Relaxed structures from a DFT study of these cases:
- bis(diethylamino)silane adsorbed on a full inhibitor layer of aniline (bound by aniline → C6H6N* + ½ H2; 1.9 per nm²) on bare Ru(0001)
- the reaction SiH2(NEt2)2 → SiH(NEt2)2* + H* (SiH2(NEt2)2 = bis(diethylamino)silane) at a full inhibitor layer of aniline (bound by aniline → C6H6N* + ½ H2; 1.9 per nm²) on bare Ru(0001)
- the reaction SiH2(NEt2)2 → SiH(NEt2)2* + H* (SiH2(NEt2)2 = bis(diethylamino)silane) at a full inhibitor layer of aniline (bound by aniline → C6H6N* + ½ H2; 1.9 per nm²), less one molecule per cell, on bare Ru(0001)

They can include metastable forms and reference structures, such as a clean host or a free molecule. Learned potentials proposed many of the starting structures, and made any amorphous part.

A slab (C20H34N4Ru100Si), relaxed in r2SCAN+rVV10 with the first 50 atoms held:
159
Lattice="13.485 0 0 -6.7425 11.6784 0 0 0 25" pbc="T T F"
Ru 0 1.557 6
Ru 2.697 1.557 6
Ru 5.394 1.557 6
Ru 8.091 1.557 6
Ru 10.788 1.557 6
Ru -1.349 3.893 6
Ru 1.348 3.893 6
Ru 4.045 3.893 6
Ru 6.742 3.893 6
Ru 9.439 3.893 6
Ru -2.697 6.229 6
Ru 0 6.229 6
Ru 2.697 6.229 6
Ru 5.394 6.229 6
Ru 8.091 6.229 6
Ru -4.046 8.564 6
Ru -1.349 8.564 6
Ru 1.348 8.564 6
Ru 4.045 8.564 6
Ru 6.742 8.564 6
Ru -5.394 10.9 6
Ru -2.697 10.9 6
Ru 0 10.9 6
Ru 2.697 10.9 6
Ru 5.394 10.9 6
Ru 1.348 0.779 8.126
Ru 4.045 0.779 8.126
Ru 6.742 0.779 8.126
Ru 9.439 0.779 8.126
Ru 12.136 0.779 8.126
Ru 0 3.114 8.126
Ru 2.697 3.114 8.126
Ru 5.394 3.114 8.126
Ru 8.091 3.114 8.126
Ru 10.788 3.114 8.126
Ru -1.349 5.45 8.126
Ru 1.348 5.45 8.126
Ru 4.045 5.45 8.126
Ru 6.742 5.45 8.126
Ru 9.439 5.45 8.126
Ru -2.697 7.786 8.126
Ru 0 7.786 8.126
Ru 2.697 7.786 8.126
Ru 5.394 7.786 8.126
Ru 8.091 7.786 8.126
Ru -4.046 10.121 8.126
Ru -1.349 10.121 8.126
Ru 1.348 10.121 8.126
Ru 4.045 10.121 8.126
Ru 6.742 10.121 8.126
Ru 2.688 1.559 10.24
Ru 10.785 1.555 10.247
Ru -1.319 3.899 10.205
Ru 1.359 3.895 10.239
Ru 4.055 3.889 10.249
Ru 9.446 3.896 10.233
Ru 5.389 6.229 10.226
Ru -1.347 8.553 10.242
Ru 4.041 8.567 10.246
Ru 6.744 8.56 10.248
Ru -5.392 10.9 10.249
Ru -2.703 10.897 10.219
Ru 5.399 10.898 10.248
Ru 8.104 1.541 10.284
Ru -0.003 1.563 10.258
Ru 5.401 1.552 10.26
Ru 6.746 3.88 10.252
Ru -2.698 6.225 10.258
Ru 0.01 6.231 10.258
Ru 2.703 6.235 10.252
Ru 8.084 6.229 10.267
Ru -4.047 8.559 10.26
Ru 1.352 8.568 10.258
Ru 0 10.905 10.262
Ru 2.7 10.913 10.269
Ru 1.315 0.813 12.309
Ru 4.021 0.818 12.301
Ru 6.734 0.768 12.35
Ru 12.166 0.754 12.293
Ru 0.073 3.111 12.317
Ru 2.654 3.137 12.276
Ru 5.39 3.111 12.294
Ru 10.817 3.158 12.321
Ru 1.335 5.45 12.293
Ru 4.029 5.431 12.342
Ru 6.759 5.418 12.309
Ru -1.318 5.495 12.313
Ru 9.463 5.459 12.29
Ru -2.672 7.723 12.294
Ru 0.03 7.754 12.293
Ru 2.658 7.82 12.313
Ru 5.381 7.828 12.326
Ru -4.068 10.11 12.332
Ru -1.34 10.078 12.302
Ru 1.385 10.086 12.292
Ru 4.051 10.126 12.282
Ru 6.724 10.148 12.28
Ru 9.493 0.753 12.408
Ru 8.097 3.087 12.373
Ru 8.103 7.78 12.357
H -1.34 3.812 13.342
H 7.976 2.839 14.094
H 11.943 1.353 14.324
Si 9.664 2.903 14.298
C 2.793 0.039 14.387
C 4.059 0.717 14.431
C 5.404 4.855 14.437
C 4.267 7.033 14.428
C 6.755 6.952 14.439
C -2.835 9.53 14.438
C -1.541 10.163 14.447
C -1.469 11.61 14.41
N 6.466 0.587 14.452
C 6.685 5.506 14.456
C 4.186 5.601 14.5
N 7.946 7.615 14.492
C 5.527 7.723 14.461
C -4.038 10.292 14.488
H 1.902 0.621 14.64
H 0.442 11.573 14.65
H 5.38 3.797 14.707
H -2.526 5.383 14.693
H 8.684 6.949 14.726
H 3.374 7.6 14.7
H -2.889 8.477 14.715
N 9.91 1.174 14.82
H 7.55 4.966 14.829
H -4.944 9.812 14.841
H 4.688 11.393 14.804
H 4.119 1.713 14.855
H 3.29 5.14 14.899
H 5.582 8.723 14.878
H -0.7 9.624 14.874
H 2.071 10.364 14.94
C 11.318 0.779 15.043
N 9.718 4.013 15.644
C -2.803 5.107 15.718
H 8.072 1.035 15.795
C 9.071 0.621 15.903
C 2.284 10.779 15.936
H -0.95 4.033 16.007
H -3.294 5.994 16.138
H 3.233 10.344 16.258
H -0.505 0.929 16.382
C 11.896 1.059 16.425
C -1.534 4.811 16.504
H 8.142 3.088 16.633
H -0.913 5.709 16.558
H 1.512 10.441 16.631
H 11.692 2.081 16.743
H 9.448 0.982 16.866
C 8.999 3.72 16.888
H 7.899 5.599 16.987
H 11.512 0.373 17.182
H -1.75 4.489 17.527
H 9.621 3.131 17.58
C 8.485 4.945 17.636
H 9.296 5.533 18.068
H 7.844 4.619 18.456

A slab (C20H34N4Ru100Si), relaxed in r2SCAN+rVV10 with the first 50 atoms held:
159
Lattice="13.485 0 0 -6.7425 11.6784 0 0 0 25" pbc="T T F"
Ru 0 1.557 6
Ru 2.697 1.557 6
Ru 5.394 1.557 6
Ru 8.091 1.557 6
Ru 10.788 1.557 6
Ru -1.349 3.893 6
Ru 1.348 3.893 6
Ru 4.045 3.893 6
Ru 6.742 3.893 6
Ru 9.439 3.893 6
Ru -2.697 6.229 6
Ru 0 6.229 6
Ru 2.697 6.229 6
Ru 5.394 6.229 6
Ru 8.091 6.229 6
Ru -4.046 8.564 6
Ru -1.349 8.564 6
Ru 1.348 8.564 6
Ru 4.045 8.564 6
Ru 6.742 8.564 6
Ru -5.394 10.9 6
Ru -2.697 10.9 6
Ru 0 10.9 6
Ru 2.697 10.9 6
Ru 5.394 10.9 6
Ru 1.348 0.779 8.126
Ru 4.045 0.779 8.126
Ru 6.742 0.779 8.126
Ru 9.439 0.779 8.126
Ru 12.136 0.779 8.126
Ru 0 3.114 8.126
Ru 2.697 3.114 8.126
Ru 5.394 3.114 8.126
Ru 8.091 3.114 8.126
Ru 10.788 3.114 8.126
Ru -1.349 5.45 8.126
Ru 1.348 5.45 8.126
Ru 4.045 5.45 8.126
Ru 6.742 5.45 8.126
Ru 9.439 5.45 8.126
Ru -2.697 7.786 8.126
Ru 0 7.786 8.126
Ru 2.697 7.786 8.126
Ru 5.394 7.786 8.126
Ru 8.091 7.786 8.126
Ru -4.046 10.121 8.126
Ru -1.349 10.121 8.126
Ru 1.348 10.121 8.126
Ru 4.045 10.121 8.126
Ru 6.742 10.121 8.126
Ru 2.684 1.563 10.231
Ru 10.796 1.556 10.244
Ru -1.352 3.892 10.244
Ru 1.355 3.903 10.225
Ru 6.736 3.888 10.242
Ru 9.437 3.895 10.234
Ru 5.392 6.229 10.228
Ru -1.349 8.556 10.245
Ru 4.042 8.567 10.24
Ru 6.747 8.56 10.249
Ru -2.692 10.898 10.225
Ru 2.696 10.899 10.249
Ru 5.398 10.893 10.25
Ru 5.397 1.549 10.254
Ru -0.009 1.554 10.255
Ru 8.093 1.552 10.253
Ru 4.055 3.891 10.253
Ru -2.687 6.221 10.279
Ru -0.005 6.211 10.27
Ru 2.7 6.236 10.258
Ru 8.083 6.234 10.27
Ru -4.042 8.558 10.266
Ru 1.349 8.566 10.261
Ru -5.389 10.901 10.26
Ru -0.004 10.9 10.263
Ru 9.454 0.741 12.303
Ru 12.148 0.73 12.304
Ru 1.329 0.781 12.298
Ru 4.021 0.838 12.313
Ru 6.764 0.799 12.344
Ru 2.685 3.141 12.268
Ru 5.409 3.113 12.282
Ru 8.114 3.106 12.285
Ru 4.033 5.438 12.341
Ru 6.777 5.41 12.333
Ru 9.464 5.445 12.283
Ru 1.362 5.468 12.285
Ru -2.674 7.759 12.291
Ru 0.041 7.769 12.292
Ru 2.663 7.82 12.307
Ru 5.383 7.827 12.323
Ru -4.042 10.129 12.317
Ru -1.32 10.089 12.348
Ru 1.395 10.106 12.291
Ru 4.039 10.161 12.289
Ru 6.723 10.153 12.283
Ru 0.082 3.1 12.385
Ru 10.762 3.096 12.397
Ru -1.343 5.471 12.405
Ru 8.113 7.787 12.357
H 9.47 2.365 13.413
H 0.522 3.248 13.98
Si -1.336 3.388 14.26
C 2.932 0.104 14.397
C 5.43 0.123 14.442
C 4.166 0.835 14.447
C 4.312 7.01 14.432
C 6.803 6.984 14.449
H 11.655 0.707 14.539
N 6.579 0.853 14.478
C 5.502 4.856 14.452
C 6.765 5.534 14.487
C 4.263 5.576 14.493
C 5.556 7.723 14.459
N 7.971 7.684 14.498
C -2.585 9.66 14.467
C -1.329 10.35 14.497
C -3.839 10.35 14.47
H -0.365 7.685 14.584
H 2.016 0.643 14.652
H 5.5 3.8 14.727
N -1.316 5.139 14.744
H 10.098 5.163 14.729
H 3.409 7.561 14.7
H 7.366 0.271 14.768
H 4.172 1.844 14.844
H 0.746 5.413 14.782
H 8.728 7.052 14.751
H -2.595 8.613 14.757
H -4.716 9.833 14.845
H 7.63 5.008 14.88
H 3.385 5.094 14.907
H 5.587 8.731 14.859
H -0.455 9.86 14.912
H -2.646 6.703 15.138
C -2.585 5.626 15.325
C -0.115 5.704 15.401
C 11.663 1.024 15.598
H 9.541 1.389 15.632
C -0.134 7.209 15.551
N 12.087 2.416 15.697
H 0.85 7.564 15.864
H 12.403 0.373 16.081
H 1.32 2.902 16.149
H 3.253 11.406 16.055
C 10.274 0.78 16.167
H -0.871 7.554 16.279
H 0.041 5.251 16.387
H 0.927 1.264 16.678
C -2.836 5.338 16.798
C 0.791 2.322 16.911
C -0.689 2.694 16.944
H 10.555 4.267 16.977
H 9.712 5.817 17.093
H 10.227 1.038 17.228
H -0.795 3.747 17.2
H -2.049 5.738 17.44
H -1.187 2.145 17.752
H 1.262 2.516 17.878
